Relaxed structures: amorphous Ni65N18P17

A learned potential made each cell by melting and quenching, and DFT then relaxed it at 0 K.

A cell of the glass, with its volume free (N17Ni64P17), relaxed in r2SCAN:
98
Lattice="10.1488 0 0 0 10.1488 0 0 0 10.1488" pbc="T T T"
Ni 6.111 10.086 0.098
Ni 4.728 8.085 0.21
P 10.123 7.527 0.252
Ni 7.043 2.468 0.428
P 5.942 6.154 0.357
Ni 5.233 4.1 0.458
Ni 0.324 3.714 0.725
N 2.989 1.78 0.794
Ni 8.018 7.842 0.765
N 7.696 9.617 0.948
Ni 3.49 0.005 1.027
P 9.166 2.067 1.081
Ni 3.857 6.033 1.128
Ni 9.1 5.664 1.172
Ni 2.052 8.072 1.166
Ni 1.223 1.457 1.312
N 7.25 6.211 1.378
Ni 1.459 5.705 1.537
Ni 3.089 3.426 1.64
N 5.002 9.154 1.744
N 6.427 3.448 1.85
Ni 9.056 0.12 2.113
P 1.007 9.697 2.225
Ni 5.331 2.082 2.289
N 0.142 4.707 2.312
Ni 6.6 9.935 2.41
Ni 10.066 7.628 2.543
Ni 7.834 2.453 2.821
Ni 7.144 4.99 2.8
Ni 4.927 7.523 2.914
P 2.728 6.687 3.01
Ni 0.845 3.242 3.079
N 4.066 3.122 3.272
Ni 4.344 10.007 3.306
Ni 4.004 4.995 3.447
Ni 2.333 8.689 3.523
N 5.665 5.765 3.622
Ni 9.413 5.274 3.828
Ni 1.939 0.899 3.852
P 8.474 0.801 4.176
N 7.965 4.082 4.239
P 4.011 1.794 4.297
Ni 10.129 9.398 4.275
N 1.073 2.346 4.629
Ni 7.687 8.993 4.566
Ni 6.146 0.798 4.749
Ni 1.123 6.862 4.712
Ni 6.552 6.854 4.739
P 9.061 7.311 4.686
Ni 5.942 4.354 4.837
P 5.509 8.794 4.807
Ni 3.619 7.373 5.121
Ni 7.713 2.62 5.371
Ni 0.809 3.916 5.565
P 1.871 9.12 5.558
Ni 9.98 1.386 5.724
Ni 3.844 10.029 5.811
Ni 2.511 2.143 5.866
Ni 8.106 4.976 5.961
Ni 3.259 4.906 6.124
N 1.468 5.546 6.117
Ni 4.968 2.231 6.269
N 4.901 4.143 6.332
N 6.724 1.495 6.42
Ni 7.94 7.394 6.632
Ni 0.056 8.402 6.581
Ni 7.959 0.103 6.838
N 4.05 6.572 6.822
P 9.289 3.287 6.86
Ni 5.794 5.688 6.911
Ni 5.277 8.077 6.865
P 0.957 6.555 7.335
Ni 2.782 7.912 7.359
N 7.669 5.818 7.619
Ni 1.886 10.119 7.58
Ni 0.855 2.189 7.787
P 3.265 1.699 7.856
P 9.877 0.307 7.983
Ni 4.387 3.732 8.124
P 6.534 9.253 8.229
Ni 6.526 1.481 8.267
Ni 4.353 9.965 8.369
Ni 0.852 4.529 8.58
Ni 9.315 6.293 8.589
Ni 4.181 6.202 8.687
Ni 8.767 8.645 8.661
Ni 6.878 4.574 8.795
Ni 6.702 7.129 8.755
Ni 8.962 2.99 9.04
N 5.906 3.016 9.142
Ni 1.809 6.731 9.317
P 2.767 8.848 9.356
Ni 2.299 2.803 9.561
N 9.41 4.678 9.586
Ni 8.519 0.586 9.767
P 2.805 4.837 9.831
Ni 4.537 1.841 9.883
Ni 0.709 9.612 9.899

A cell of the glass, with its volume free (N19Ni66P17), relaxed in r2SCAN:
102
Lattice="10.319 0 0 0 10.319 0 0 0 10.319" pbc="T T T"
Ni 0.273 8.321 0.041
Ni 7.499 3.707 0.147
Ni 5.416 9.904 0.3
N 4.415 6.664 0.383
N 7.504 6.695 0.533
N 3.933 0.582 0.558
Ni 0.389 5.812 0.828
Ni 4.133 4.808 0.928
Ni 7.363 8.542 0.948
Ni 4.484 2.262 1.016
N 9.222 9.143 1.051
Ni 0.208 0.267 1.158
Ni 9.211 2.527 1.423
Ni 6.893 1.532 1.5
P 1.617 7.483 1.555
Ni 3.761 7.654 1.723
N 6.654 10.041 1.784
Ni 1.092 3.429 1.869
Ni 6.98 5.689 2.016
Ni 3.697 0.018 2.223
N 0.256 1.746 2.414
P 7.413 3.517 2.425
Ni 2.314 5.504 2.421
P 3.273 3.377 2.473
Ni 9.271 4.841 2.558
Ni 5.551 8.807 2.589
Ni 8.914 8.554 2.791
Ni 1.613 9.17 2.82
Ni 1.941 1.438 3.134
Ni 5.239 4.259 3.144
Ni 0.336 6.9 3.27
Ni 10.043 0.323 3.539
Ni 7.254 10.254 3.537
P 8.257 6.579 3.619
P 0.901 4.636 3.82
N 0.118 8.824 3.808
Ni 4.208 2.005 3.948
Ni 9.826 2.783 3.866
N 3.232 0.464 4.042
Ni 6.748 2.261 4.145
Ni 5.939 6.723 4.181
Ni 3.555 8.953 4.281
Ni 7.368 4.633 4.371
Ni 3.167 4.378 4.545
N 4.824 5.346 4.612
P 5.733 9.012 4.67
P 8.485 1.122 4.956
Ni 9.591 5.339 5.039
Ni 7.707 8.227 4.977
N 2.857 7.533 5.211
Ni 1.629 6.112 5.35
Ni 1.159 8.45 5.33
N 5.376 1.923 5.351
Ni 2.276 0.266 5.657
Ni 5.303 3.827 5.715
Ni 1.126 3.663 5.834
Ni 6.547 0.421 5.922
Ni 0.082 1.36 5.937
Ni 4.047 6.327 5.988
Ni 8.608 3.16 6.051
N 7.159 4.303 6.204
Ni 7.664 6.135 6.341
N 0.556 9.922 6.317
P 10.112 6.884 6.439
N 8.767 7.896 6.489
Ni 9.014 9.803 6.474
Ni 5.701 8.131 6.606
P 3.216 3.586 6.69
Ni 3.25 8.477 6.835
Ni 4.677 1.835 7.145
Ni 2.057 1.96 7.513
P 10.277 2.848 7.593
Ni 9.647 4.938 7.551
P 3.372 0.144 7.745
N 6.368 1.089 7.67
Ni 8.181 1.401 7.823
P 6.106 6.508 7.912
Ni 4.453 4.924 8.007
P 2.841 6.622 7.959
Ni 1.224 9.694 8.004
Ni 6.982 4.465 8.084
Ni 1.822 4.602 8.124
Ni 7.756 8.179 8.084
Ni 0.734 6.951 8.347
Ni 5.549 9.87 8.252
Ni 4.484 7.615 9.029
Ni 0.042 1.282 9.133
N 9.329 7.503 9.093
N 8.602 4.855 9.208
Ni 6.186 1.831 9.332
Ni 3.391 3.026 9.267
N 6.896 9.146 9.443
Ni 2.541 0.679 9.738
Ni 10.144 3.787 9.749
Ni 8.635 9.874 9.653
P 5.365 3.749 9.753
N 0.949 10.08 9.793
P 8.304 1.635 10.022
Ni 5.977 5.842 10.018
P 8.907 6.253 10.096
Ni 2.601 6.421 10.167
P 1.902 4.279 10.31

A cell of the glass, with its volume free (N17Ni64P17), relaxed in r2SCAN:
98
Lattice="10.1788 0 0 0 10.1788 0 0 0 10.1788" pbc="T T T"
Ni 9.285 8.758 0.048
Ni 6.619 2.678 0.308
Ni 9.061 2.788 0.306
N 2.839 8.315 0.52
Ni 1.387 7.187 0.642
N 7.841 4.071 0.67
N 1.779 3.836 0.752
Ni 7.804 0.53 0.857
Ni 5.004 4.578 0.892
P 7.324 8.513 1.03
Ni 1.115 2.055 1.115
Ni 3.436 9.895 1.337
Ni 4.653 1.884 1.418
N 0.081 6.039 1.378
P 9.86 0.364 1.541
Ni 5.557 7.054 1.469
P 7.063 5.228 1.564
Ni 0.273 4.214 1.851
Ni 8.776 7.011 1.886
Ni 2.655 5.003 1.974
Ni 5.76 9.846 1.97
Ni 3.132 7.554 2.349
Ni 0.81 8.957 2.448
P 6.691 1.68 2.47
Ni 8.925 2.067 2.592
P 3.901 3.4 2.741
Ni 2.891 1.413 3.033
N 2.531 9.688 2.951
Ni 6.042 3.781 3.07
Ni 0.785 6.446 3.052
Ni 7.371 8.447 3.26
N 9.758 3.474 3.365
N 2.574 6.163 3.432
Ni 6.894 6.065 3.499
P 5.105 7.431 3.644
N 5.516 9.08 3.689
P 9.437 8.047 3.786
Ni 9.302 0.043 3.949
Ni 4.039 5.177 4.083
Ni 3.568 9.001 4.326
Ni 0.723 2.477 4.371
Ni 1.473 10.176 4.486
Ni 6.477 0.174 4.562
Ni 7.391 2.322 4.582
Ni 9.846 4.682 4.727
N 2.262 1.658 4.766
Ni 3.694 2.845 4.895
P 7.575 4.574 4.904
N 8.158 0.657 5.221
Ni 2.115 6.14 5.281
Ni 8.599 6.711 5.356
Ni 5.586 6.428 5.558
Ni 0.534 8.036 5.676
N 0.272 6.137 5.755
Ni 3.392 0.676 5.897
P 5.447 1.715 5.853
Ni 5.761 3.861 5.891
Ni 7.924 9.121 6.057
N 3.927 9.049 6.186
P 3.801 4.812 6.265
P 0.183 3.144 6.423
N 7.014 7.411 6.399
P 2.597 8.136 6.609
Ni 9.285 1.106 6.651
Ni 8.201 3.324 6.719
Ni 5.481 9.929 6.92
Ni 1.38 10.021 7.031
Ni 7.22 5.566 7.071
Ni 1.844 4.404 7.215
Ni 3.685 2.7 7.436
Ni 9.83 5.506 7.395
N 2.666 1.127 7.561
Ni 3.336 6.453 7.758
P 9.606 9.345 7.771
Ni 6.099 2.272 7.926
Ni 5.809 7.612 7.88
Ni 8.406 7.597 7.855
Ni 1.243 2.16 8.081
Ni 5.125 4.681 8.187
Ni 1.035 7.93 8.222
Ni 7.496 9.95 8.535
P 8.122 1.971 8.566
N 8.323 5.893 8.585
N 5.672 9.322 8.631
P 1.454 5.923 8.818
Ni 7.813 4.189 8.957
Ni 9.818 0.787 9.271
Ni 3.25 1.149 9.362
P 4.621 2.87 9.535
Ni 0.664 4.019 9.474
P 4.804 6.337 9.574
Ni 5.545 0.564 9.749
N 1.433 1.147 9.748
Ni 3.051 4.653 9.666
Ni 4.355 8.483 9.681
Ni 9.65 6.241 9.819
Ni 7.121 6.636 9.905
Ni 1.565 9.526 10.056

A cell of the glass, with its volume free (N19Ni66P17), relaxed in r2SCAN:
102
Lattice="10.3305 0 0 0 10.3305 0 0 0 10.3305" pbc="T T T"
Ni 0.142 2.853 0.035
N 4.537 8.183 0.136
N 8.696 3.54 0.234
Ni 1.714 0.881 0.493
P 6.398 5.652 0.515
P 8.699 8.401 0.468
Ni 2.222 5.345 0.554
N 10.189 1.149 0.653
P 3.552 2.417 0.688
Ni 3.311 9.419 0.785
Ni 5.052 0.805 0.948
Ni 8.366 1.79 0.859
N 1.025 6.675 1.022
Ni 4.627 6.648 1.223
Ni 7.214 9.845 1.485
Ni 9.765 9.927 1.672
N 7.36 5.304 1.796
Ni 1.874 3.304 1.93
Ni 4.224 4.184 1.864
Ni 8.8 4.191 1.968
Ni 7.67 7.195 1.999
Ni 10.245 7.693 2.016
Ni 2.417 7.281 2.121
P 1.576 9.631 2.257
Ni 0.527 5.412 2.517
Ni 3.097 1.155 2.626
Ni 0.176 1.622 2.558
N 0.079 3.519 2.59
Ni 6.671 1.855 2.686
N 5.539 3.276 2.703
N 4.189 7.497 2.807
P 5.086 0.25 3.086
P 8.464 0.706 3.075
P 2.63 5.095 3.115
Ni 6.715 4.421 3.416
Ni 5.697 8.375 3.417
Ni 3.413 9.09 3.367
Ni 8.548 8.799 3.678
Ni 4.632 5.999 3.755
P 9.741 6.857 3.955
Ni 4.872 2.391 4.162
Ni 0.876 3.271 4.264
Ni 1.547 0.098 4.353
Ni 9.05 4.709 4.494
Ni 7.585 6.633 4.488
Ni 6.632 0.004 4.64
N 6.977 8.437 4.716
P 2.747 2.028 4.781
Ni 1.054 5.717 4.922
Ni 3.208 4.224 5.015
Ni 9.239 0.815 5.147
Ni 7.471 2.485 5.066
N 7.33 4.917 5.146
Ni 4.047 0.156 5.365
Ni 0.311 8.407 5.375
P 2.627 8.762 5.384
Ni 5.662 4.347 5.731
P 9.595 3.003 5.794
Ni 5.742 7.547 5.84
N 0.362 10.228 5.828
P 4.155 6.066 5.876
N 7.459 0.915 6.027
Ni 1.094 1.545 6.234
Ni 7.942 8.486 6.278
Ni 2.264 7.017 6.537
Ni 4.096 2.383 6.567
Ni 1.323 3.867 6.751
N 0.97 5.685 6.77
Ni 7.9 4.148 6.862
N 9.561 8.138 7.01
Ni 6.495 1.769 7.397
Ni 8.403 0.34 7.485
P 4.485 0.486 7.541
Ni 3.768 4.633 7.537
Ni 3.123 9.092 7.505
Ni 0.448 9.461 7.601
Ni 9.967 6.527 7.734
Ni 4.525 6.939 7.848
N 1.298 2.397 7.887
Ni 9.785 2.441 7.914
P 5.725 3.756 7.899
P 6.499 7.874 7.926
N 8.551 5.476 7.97
Ni 2.362 0.937 8.256
Ni 1.661 5.586 8.533
Ni 8.575 8.33 8.608
Ni 6.866 5.658 8.674
N 3.486 5.862 9.001
Ni 4.634 2.174 9.075
Ni 5.099 9.296 9.053
Ni 2.356 3.164 9.248
Ni 9.523 4.624 9.234
P 7.431 0.961 9.316
Ni 7.246 3.172 9.418
P 1.818 9.434 9.355
Ni 9.511 0.108 9.606
Ni 3.002 7.563 9.647
N 1.059 4.378 9.8
Ni 4.737 4.706 9.786
Ni 0.417 7.705 9.903
N 6.304 0.01 10.144
Ni 6.566 7.781 10.224

A cell of the glass, with its volume free (N17Ni64P17), relaxed in r2SCAN:
98
Lattice="10.245 0 0 0 10.245 0 0 0 10.245" pbc="T T T"
Ni 6.955 7.905 0.146
Ni 9.069 0.387 0.177
Ni 6.476 5.283 0.285
Ni 7.652 2.829 0.711
Ni 4.217 1.639 0.752
Ni 9.216 7.267 0.818
P 5.578 3.352 1.106
N 7.575 6.55 1.198
Ni 4.77 6.955 1.209
N 3.803 10.107 1.212
Ni 0.9 1.101 1.335
Ni 1.374 7.476 1.269
P 2.273 9.627 1.486
N 9.209 3.689 1.559
N 1.509 5.535 1.714
Ni 0.819 3.739 1.937
Ni 3.147 4.552 1.85
N 9.509 0.392 1.99
P 2.574 2.396 2.07
Ni 8.177 5.09 2.098
Ni 8.273 9.258 2.154
Ni 9.21 2.105 2.496
Ni 5.659 5.035 2.602
N 4.084 6.072 2.656
Ni 6.847 7.303 2.722
P 9.97 7.949 2.83
Ni 4.542 2.693 3.001
Ni 0.069 5.823 2.972
Ni 2.364 6.47 3.241
Ni 6.886 1.373 3.442
Ni 1.657 8.858 3.368
P 6.666 9.377 3.638
N 7.179 4.803 3.655
Ni 9.827 0.052 3.78
Ni 4.574 7.444 3.838
Ni 1.808 1.52 4.006
N 5.119 9.184 4.228
Ni 3.993 5.098 4.34
N 2.516 10.087 4.341
Ni 4.106 0.541 4.352
N 5.413 1.788 4.546
Ni 8.518 8.051 4.521
P 8.637 2.011 4.605
Ni 6.328 3.476 4.603
Ni 0.077 3.426 4.694
Ni 8.598 5.329 4.687
N 0.172 5.306 4.847
Ni 6.32 5.879 4.925
Ni 0.633 7.19 4.993
Ni 7.911 0.081 5.403
P 2.883 7.04 5.396
Ni 3.946 2.874 5.459
Ni 1.83 4.904 5.548
Ni 6.224 8.233 5.628
N 4.996 4.488 5.691
Ni 1.953 9.134 5.821
Ni 0.061 1.223 5.924
P 1.779 2.697 5.938
P 9.922 9.245 5.86
Ni 6.258 1.708 6.264
Ni 8.372 3.239 6.336
P 7.852 6.702 6.253
Ni 4.623 6.115 6.635
Ni 9.885 5.654 6.717
P 6.293 9.9 7.008
Ni 5.735 3.886 7.234
Ni 8.195 8.645 7.178
N 2.858 9.59 7.435
Ni 2.188 6.365 7.474
N 7.133 2.716 7.619
Ni 2.091 1.117 7.664
Ni 0.354 3.168 7.673
Ni 2.863 3.678 7.654
Ni 10.014 10.055 7.966
Ni 4.46 0.091 8.088
Ni 5.855 8.001 8.181
P 6.027 5.682 8.435
P 2.273 8.342 8.428
Ni 8.541 1.831 8.51
Ni 8.113 6.555 8.456
Ni 7.849 4.173 8.634
N 2.91 5.159 8.744
P 3.805 2.044 8.843
P 9.916 5.109 8.805
Ni 0.32 7.214 8.944
Ni 7.123 9.997 9.031
Ni 3.994 6.652 9.08
P 0.538 1.437 9.242
Ni 5.966 2.124 9.231
P 8.908 8.618 9.317
Ni 4.355 4.128 9.567
N 5.137 7.92 9.941
Ni 1.033 9.372 9.938
N 7.48 1.274 9.956
Ni 2.093 2.769 10.084
Ni 9.884 3.363 10.066
Ni 1.698 5.371 10.097
Ni 3.565 8.792 10.107

A cell of the glass, with its volume free (N19Ni66P17), relaxed in r2SCAN:
102
Lattice="10.3653 0 0 0 10.3653 0 0 0 10.3653" pbc="T T T"
Ni 10.27 5.739 0.538
Ni 6.295 9.371 0.499
Ni 0.597 9.898 0.463
Ni 8.817 8.721 0.576
Ni 0.031 3.266 0.689
N 7.858 10.288 0.662
Ni 7.752 2.904 1.006
Ni 2.962 7.072 1.011
P 4.354 5.066 1.135
Ni 5.536 6.956 1.288
Ni 2.215 4.431 1.388
N 1.383 6.257 1.457
Ni 2.731 10.293 1.554
P 0.141 1.294 1.722
P 4.388 8.875 1.652
P 8.932 4.526 1.939
Ni 8.083 6.647 1.87
Ni 0.536 7.813 1.864
Ni 4.993 0.608 2.225
Ni 6.264 4.619 2.244
Ni 7.639 0.666 2.272
N 9.196 8.049 2.322
P 6.183 2.404 2.551
Ni 1.802 2.376 2.813
Ni 9.714 9.709 2.952
N 1.917 4.213 3.242
Ni 3.819 4.576 3.238
Ni 6.08 8.979 3.248
Ni 1.873 6.291 3.31
Ni 4.197 7.335 3.293
P 6.418 6.748 3.378
P 3.06 0.725 3.492
Ni 8.032 3.089 3.516
Ni 2.025 9.011 3.515
N 7.841 9.846 3.71
Ni 10.036 1.543 3.935
Ni 0.152 4.09 3.936
Ni 4.459 2.295 3.98
Ni 8.17 7.925 4.123
N 2.702 7.572 4.382
Ni 6.613 0.855 4.492
Ni 5.627 5.3 4.703
P 0.238 6.224 4.68
N 8.959 6.298 4.845
P 0.539 10.003 4.842
N 9.357 3.002 4.909
N 4.324 3.876 5.009
N 5.563 9.65 4.962
Ni 2.368 3.827 5.057
Ni 3.969 0.039 5.335
Ni 1.861 1.299 5.306
Ni 8.293 4.583 5.434
Ni 8.786 10.034 5.361
Ni 3.464 6.372 5.499
Ni 5.893 7.831 5.53
Ni 5.996 3.245 5.741
N 0.632 7.164 6.016
Ni 1.971 8.503 5.957
Ni 8.214 2.17 6.07
N 6.715 4.895 6.246
N 6.462 1.625 6.447
Ni 0.234 2.878 6.365
P 7.944 8.29 6.535
Ni 1.29 5.514 6.621
N 4.425 7.39 6.642
Ni 6.446 10.079 6.605
Ni 9.334 6.581 6.724
N 1.833 3.748 6.884
Ni 3.809 4.128 6.893
P 2.725 0.234 7.131
Ni 0.517 10.308 7.096
Ni 5.494 5.976 7.166
Ni 4.833 1.512 7.349
Ni 4.269 9.029 7.419
P 9.455 1.472 7.818
Ni 2.39 2.248 7.804
Ni 7.635 5.047 7.858
Ni 3.315 6.661 8.029
Ni 8.576 9.83 8.012
Ni 7.183 1.55 8.282
Ni 6.509 8.22 8.283
N 4.29 5.083 8.385
Ni 1.13 4.192 8.674
P 9.684 5.363 8.694
Ni 2.045 9.007 8.714
Ni 9.061 3.254 8.939
Ni 0.917 6.895 8.924
Ni 8.757 7.336 8.859
P 5.752 10.248 8.863
P 10.253 8.903 8.981
Ni 3.66 0.441 9.172
P 6.901 3.41 9.419
Ni 3.428 4.057 9.618
N 2.657 7.41 9.56
Ni 5.625 5.201 9.661
Ni 4.358 8.268 9.796
Ni 8.948 1.043 10.122
N 1.754 3.474 10.245
P 7.032 7.219 10.157
N 2.251 10.315 10.175
Ni 1.702 1.675 10.277
Ni 7.985 5.187 10.289
